Relaxed structures: Fm-3m Na2O(110) on Pmc21 AlInN2(100) [wurtzite (11-20)]

3 cells of Na2O(110) on 2 of AlInN2(100), with [001] along [001]; the film is strained by −0.5% and −1.7% in the plane and +0.7% along its normal. The learned potential PET-MAD placed the film on the substrate, for up to three pairs of terminations. DFT then relaxed up to 6 Å on each side of the interface, with the rest of the substrate held and the rest of the film rigid, and the same atoms of each slab alone.

The interface (24 Al, 24 In, 48 N, 60 Na and 30 O atoms), relaxed in r2SCAN+rVV10:
186
Lattice="5.3682 0 0 0 11.5243 0 0 0 50.4" pbc="T T F"
In 2.756 0.914 6.593
N 4.811 1.071 6.551
N 2.125 4.695 6.554
In 0.07 4.851 6.591
In 2.756 6.677 6.593
N 4.811 6.833 6.551
N 2.125 10.457 6.554
In 0.07 10.613 6.591
Al 5.357 1.952 8.113
N 1.869 2.113 8.097
N 4.555 3.653 8.096
Al 2.674 3.813 8.113
Al 5.357 7.714 8.113
N 1.869 7.875 8.097
N 4.555 9.415 8.096
Al 2.674 9.576 8.113
In 2.675 1.01 9.776
N 4.859 1.095 9.779
N 2.175 4.669 9.781
In 5.359 4.753 9.777
In 2.675 6.772 9.776
N 4.859 6.857 9.779
N 2.175 10.431 9.781
In 5.359 10.515 9.777
Al 0.011 1.957 11.412
N 1.888 2.109 11.412
N 4.572 3.653 11.412
Al 2.695 3.805 11.412
Al 0.011 7.719 11.412
N 1.888 7.871 11.412
N 4.572 9.415 11.412
Al 2.695 9.568 11.412
In 2.688 1.014 13.056
N 4.87 1.093 13.056
In 0.004 4.748 13.056
N 2.185 4.669 13.056
In 2.688 6.776 13.056
N 4.87 6.855 13.056
N 2.185 10.431 13.056
In 0.004 10.511 13.056
Al 0.011 1.957 14.7
N 1.888 2.109 14.7
N 4.572 3.653 14.7
Al 2.695 3.805 14.7
Al 0.011 7.719 14.7
N 1.888 7.871 14.7
N 4.572 9.415 14.7
Al 2.695 9.568 14.7
In 2.688 1.014 16.344
N 4.87 1.093 16.344
In 0.004 4.748 16.344
N 2.185 4.669 16.344
In 2.688 6.776 16.344
N 4.87 6.855 16.344
N 2.185 10.431 16.344
In 0.004 10.511 16.344
Al 0.011 1.957 17.988
N 1.888 2.109 17.988
N 4.572 3.653 17.988
Al 2.695 3.805 17.988
Al 0.011 7.719 17.988
N 1.888 7.871 17.988
N 4.572 9.415 17.988
Al 2.695 9.568 17.988
In 2.688 1.014 19.632
N 4.87 1.093 19.632
In 0.004 4.748 19.632
N 2.185 4.669 19.632
In 2.688 6.776 19.632
N 4.87 6.855 19.632
N 2.185 10.431 19.632
In 0.004 10.511 19.632
Al 2.703 3.787 21.199
Al 0.01 1.927 21.328
N 1.903 2.08 21.317
N 4.578 3.63 21.273
Al 0.022 7.733 21.266
N 1.9 7.866 21.276
N 4.571 9.429 21.28
Al 2.688 9.565 21.261
N 2.19 4.733 22.789
In 0.034 4.807 22.865
N 4.878 6.869 22.882
N 2.151 10.405 22.9
In 2.649 0.949 23.011
N 4.865 1.103 23.044
In 2.715 6.842 22.981
In 5.317 10.449 22.996
Al 2.888 3.58 24.03
N 4.581 3.856 24.539
Al 0.017 7.66 24.542
Al 2.683 9.527 24.515
N 1.894 2.223 24.617
Al 0.035 2.201 24.677
N 1.893 7.786 24.67
N 4.563 9.337 24.677
Na 0.232 11.179 25.723
Na 1.494 5.53 25.787
O 2.228 10.313 26.044
O 5.055 6.814 26.208
Na 2.856 0.883 26.26
O 4.97 1.65 26.314
Na 4.165 4.734 26.545
Na 3.403 8.22 26.526
Na 0.964 8.636 26.722
Na 1.293 2.605 27.608
O 2.402 4.699 28.06
Na 3.574 10.475 28.214
Na 3.964 2.436 28.302
Na 0.985 6.502 28.364
Na 3.647 6.571 28.483
O 2.317 8.407 28.527
Na 1.175 10.581 28.499
O 2.423 0.869 28.553
Na 1.018 4.498 30.18
O 5.034 10.39 30.234
Na 1.018 0.962 30.283
Na 3.661 4.562 30.274
O 5.024 6.503 30.274
Na 0.976 8.452 30.338
Na 3.679 8.517 30.334
Na 3.707 0.776 30.377
O 4.988 2.736 30.35
O 2.327 0.786 32.258
Na 0.985 2.706 32.258
Na 3.669 2.706 32.258
O 2.327 4.627 32.258
Na 0.985 6.548 32.258
Na 3.669 6.548 32.258
O 2.327 8.468 32.258
Na 0.985 10.389 32.258
Na 3.669 10.389 32.258
Na 0.985 0.786 34.202
Na 3.669 0.786 34.202
O 5.011 2.706 34.202
Na 0.985 4.627 34.202
Na 3.669 4.627 34.202
O 5.011 6.548 34.202
Na 0.985 8.468 34.202
Na 3.669 8.468 34.202
O 5.011 10.389 34.202
O 2.327 0.786 36.146
Na 0.985 2.706 36.146
Na 3.669 2.706 36.146
O 2.327 4.627 36.146
Na 0.985 6.548 36.146
Na 3.669 6.548 36.146
O 2.327 8.468 36.146
Na 0.985 10.389 36.146
Na 3.669 10.389 36.146
Na 0.985 0.786 38.091
Na 3.669 0.786 38.091
O 5.011 2.706 38.091
Na 0.985 4.627 38.091
Na 3.669 4.627 38.091
O 5.011 6.548 38.091
Na 0.985 8.468 38.091
Na 3.669 8.468 38.091
O 5.011 10.389 38.091
O 2.328 0.785 40.008
Na 0.989 2.706 40.024
Na 3.673 2.707 40.025
O 2.328 4.627 40.008
Na 0.989 6.547 40.024
Na 3.673 6.549 40.025
O 2.328 8.468 40.008
Na 0.989 10.388 40.024
Na 3.673 10.39 40.025
Na 0.983 0.786 41.947
Na 3.666 0.785 41.947
Na 0.983 4.627 41.947
Na 3.666 4.627 41.947
Na 0.983 8.468 41.947
Na 3.666 8.468 41.947
O 5.011 2.705 42.026
O 5.011 6.547 42.026
O 5.011 10.388 42.026
O 2.326 0.787 43.785
O 2.326 4.628 43.785
O 2.326 8.47 43.785
Na 1.077 2.708 43.934
Na 3.58 2.705 43.935
Na 1.077 6.55 43.934
Na 3.58 6.547 43.935
Na 1.077 10.391 43.934
Na 3.58 10.388 43.935

The strained slab of Fm-3m Na2O(110) alone (60 Na and 30 O atoms), relaxed in r2SCAN+rVV10:
90
Lattice="5.3682 0 0 0 11.5243 0 0 0 30.72" pbc="T T F"
Na 0.923 0.787 6.599
Na 3.788 0.79 6.603
Na 0.923 4.628 6.599
Na 3.788 4.631 6.603
Na 0.923 8.47 6.599
Na 3.788 8.473 6.603
O 5.038 2.71 6.75
O 5.038 6.551 6.75
O 5.038 10.393 6.75
O 2.354 0.787 8.509
O 2.354 4.629 8.509
O 2.354 8.47 8.509
Na 1.011 2.708 8.588
Na 3.696 2.709 8.588
Na 1.011 6.55 8.588
Na 3.696 6.55 8.588
Na 1.011 10.391 8.588
Na 3.696 10.392 8.588
Na 1.011 0.788 10.51
Na 3.695 0.788 10.51
O 5.037 2.708 10.527
Na 1.011 4.629 10.51
Na 3.695 4.63 10.51
O 5.037 6.55 10.527
Na 1.011 8.471 10.51
Na 3.695 8.471 10.51
O 5.037 10.391 10.527
O 2.352 0.788 12.444
Na 1.01 2.709 12.444
Na 3.694 2.709 12.444
O 2.352 4.629 12.444
Na 1.01 6.55 12.444
Na 3.694 6.55 12.444
O 2.352 8.471 12.444
Na 1.01 10.391 12.444
Na 3.694 10.391 12.444
Na 1.01 0.788 14.388
Na 3.694 0.788 14.388
O 5.036 2.709 14.388
Na 1.01 4.629 14.388
Na 3.694 4.629 14.388
O 5.036 6.55 14.388
Na 1.01 8.471 14.388
Na 3.694 8.471 14.388
O 5.036 10.391 14.388
O 2.352 0.788 16.333
Na 1.01 2.709 16.333
Na 3.694 2.709 16.333
O 2.352 4.629 16.333
Na 1.01 6.55 16.333
Na 3.694 6.55 16.333
O 2.352 8.471 16.333
Na 1.01 10.391 16.333
Na 3.694 10.391 16.333
Na 1.01 0.788 18.277
Na 3.694 0.788 18.277
O 5.036 2.709 18.277
Na 1.01 4.629 18.277
Na 3.694 4.629 18.277
O 5.036 6.55 18.277
Na 1.01 8.471 18.277
Na 3.694 8.471 18.277
O 5.036 10.391 18.277
O 2.353 0.787 20.194
Na 1.014 2.708 20.21
Na 3.698 2.71 20.211
O 2.353 4.629 20.194
Na 1.014 6.549 20.21
Na 3.698 6.551 20.211
O 2.353 8.47 20.194
Na 1.014 10.391 20.21
Na 3.698 10.393 20.211
Na 1.008 0.788 22.133
Na 3.691 0.787 22.133
Na 1.008 4.629 22.133
Na 3.691 4.629 22.133
Na 1.008 8.471 22.133
Na 3.691 8.47 22.133
O 5.036 2.708 22.212
O 5.036 6.549 22.212
O 5.036 10.39 22.212
O 2.351 0.789 23.971
O 2.351 4.63 23.971
O 2.351 8.472 23.971
Na 1.102 2.711 24.12
Na 3.604 2.708 24.121
Na 3.604 6.549 24.121
Na 1.102 6.552 24.12
Na 1.102 10.393 24.12
Na 3.604 10.391 24.121

The interface (24 Al, 24 In, 48 N, 60 Na and 30 O atoms), relaxed in r2SCAN+rVV10:
186
Lattice="5.3682 0 0 0 11.5243 0 0 0 51.2" pbc="T T F"
N 1.823 2.096 6.673
N 4.508 3.668 6.672
N 1.823 7.858 6.673
N 4.508 9.431 6.672
Al 0.074 2.176 6.987
Al 2.759 3.588 6.987
Al 0.074 7.938 6.987
Al 2.759 9.351 6.987
In 2.658 0.975 8.257
In 5.342 4.79 8.258
In 2.658 6.738 8.257
In 5.342 10.552 8.258
N 4.833 1.093 8.379
N 2.15 4.671 8.38
N 4.833 6.856 8.379
N 2.15 10.434 8.38
Al 0.015 1.969 10.016
N 1.902 2.084 9.968
N 4.587 3.679 9.967
Al 2.7 3.794 10.016
Al 0.015 7.731 10.016
N 1.902 7.846 9.968
N 4.587 9.441 9.967
Al 2.7 9.556 10.016
In 2.688 1.014 11.628
N 4.87 1.093 11.628
In 0.004 4.748 11.628
N 2.185 4.669 11.628
In 2.688 6.776 11.628
N 4.87 6.855 11.628
N 2.185 10.431 11.628
In 0.004 10.511 11.628
Al 0.011 1.957 13.272
N 1.888 2.109 13.272
N 4.572 3.653 13.272
Al 2.695 3.805 13.272
Al 0.011 7.719 13.272
N 1.888 7.871 13.272
N 4.572 9.415 13.272
Al 2.695 9.568 13.272
In 2.688 1.014 14.916
N 4.87 1.093 14.916
In 0.004 4.748 14.916
N 2.185 4.669 14.916
In 2.688 6.776 14.916
N 4.87 6.855 14.916
N 2.185 10.431 14.916
In 0.004 10.511 14.916
Al 0.011 1.957 16.561
N 1.888 2.109 16.561
N 4.572 3.653 16.561
Al 2.695 3.805 16.561
Al 0.011 7.719 16.561
N 1.888 7.871 16.561
N 4.572 9.415 16.561
Al 2.695 9.568 16.561
In 2.688 1.014 18.204
N 4.87 1.093 18.204
In 0.004 4.748 18.204
N 2.185 4.669 18.204
In 2.688 6.776 18.204
N 4.87 6.855 18.204
N 2.185 10.431 18.204
In 0.004 10.511 18.204
Al 0.011 1.957 19.849
N 1.888 2.109 19.849
N 4.572 3.653 19.849
Al 2.695 3.805 19.849
Al 0.011 7.719 19.849
N 1.888 7.871 19.849
N 4.572 9.415 19.849
Al 2.695 9.568 19.849
In 2.691 0.968 21.443
N 4.868 1.03 21.427
In 2.691 6.745 21.445
N 2.176 4.64 21.504
In 5.356 4.754 21.528
N 4.861 6.857 21.458
N 2.19 10.384 21.516
In 5.362 10.439 21.57
Al 5.354 1.908 23.057
N 1.874 2.042 23.143
N 4.568 3.593 23.125
N 1.865 7.806 23.135
Al 2.696 3.74 23.151
Al 5.353 7.633 23.18
Al 2.697 9.489 23.18
N 4.587 9.365 23.282
In 2.77 0.709 24.532
In 2.752 6.523 24.515
N 4.798 1.084 24.604
N 4.815 6.546 24.594
N 2.181 4.528 24.813
N 2.149 10.281 24.791
In 0.03 4.487 24.879
In 0.029 10.586 24.933
Na 3.04 3.002 26.538
Na 0.258 1.581 26.754
O 5.159 3.868 26.924
O 5.283 10.852 27.019
Na 4.004 9.056 27.095
Na 1.402 9.167 27.071
Na 1.294 5.711 27.188
Na 4.069 5.871 27.169
O 0.088 7.477 27.592
O 2.55 1.807 28.75
Na 3.867 11.376 28.703
Na 1.23 3.651 28.929
Na 1.255 11.268 28.87
Na 3.963 3.64 29.015
O 2.676 5.524 29.037
O 2.685 9.408 29.053
Na 1.416 7.505 29.278
Na 4.051 7.515 29.27
Na 1.323 1.722 30.891
Na 3.988 1.688 30.917
O 5.331 3.619 30.922
Na 4.023 9.506 30.949
O 5.353 11.378 30.915
Na 1.322 5.521 30.99
Na 4.017 5.541 31.003
Na 1.326 9.469 30.984
O 5.367 7.484 31.102
O 2.67 1.733 32.924
Na 1.328 3.654 32.924
Na 4.012 3.654 32.924
O 2.67 5.574 32.924
Na 1.328 7.495 32.924
Na 4.012 7.495 32.924
O 2.67 9.416 32.924
Na 1.328 11.336 32.924
Na 4.012 11.336 32.924
Na 1.328 1.733 34.868
Na 4.012 1.733 34.868
O 5.354 3.654 34.868
Na 1.328 5.574 34.868
Na 4.012 5.574 34.868
O 5.354 7.495 34.868
Na 1.328 9.416 34.868
Na 4.012 9.416 34.868
O 5.354 11.336 34.868
O 2.67 1.733 36.813
Na 1.328 3.654 36.813
Na 4.012 3.654 36.813
O 2.67 5.574 36.813
Na 1.328 7.495 36.813
Na 4.012 7.495 36.813
O 2.67 9.416 36.813
Na 1.328 11.336 36.813
Na 4.012 11.336 36.813
Na 1.328 1.733 38.757
Na 4.012 1.733 38.757
O 5.354 3.654 38.757
Na 1.328 5.574 38.757
Na 4.012 5.574 38.757
O 5.354 7.495 38.757
Na 1.328 9.416 38.757
Na 4.012 9.416 38.757
O 5.354 11.336 38.757
O 2.671 1.732 40.674
Na 1.331 3.653 40.69
Na 4.016 3.655 40.691
O 2.671 5.574 40.674
Na 1.331 7.494 40.69
Na 4.016 7.496 40.691
O 2.671 9.415 40.674
Na 1.331 11.336 40.69
Na 4.016 11.337 40.691
Na 1.326 1.733 42.613
Na 4.008 1.732 42.613
Na 1.326 5.574 42.613
Na 4.008 5.574 42.613
Na 1.326 9.416 42.613
Na 4.008 9.415 42.613
O 5.353 3.652 42.692
O 5.353 7.494 42.692
O 5.353 11.335 42.692
O 2.668 1.734 44.451
O 2.668 5.575 44.451
O 2.668 9.417 44.451
Na 1.42 3.655 44.6
Na 3.922 3.653 44.601
Na 1.42 7.497 44.6
Na 3.922 7.494 44.601
Na 1.42 11.338 44.6
Na 3.922 11.335 44.601
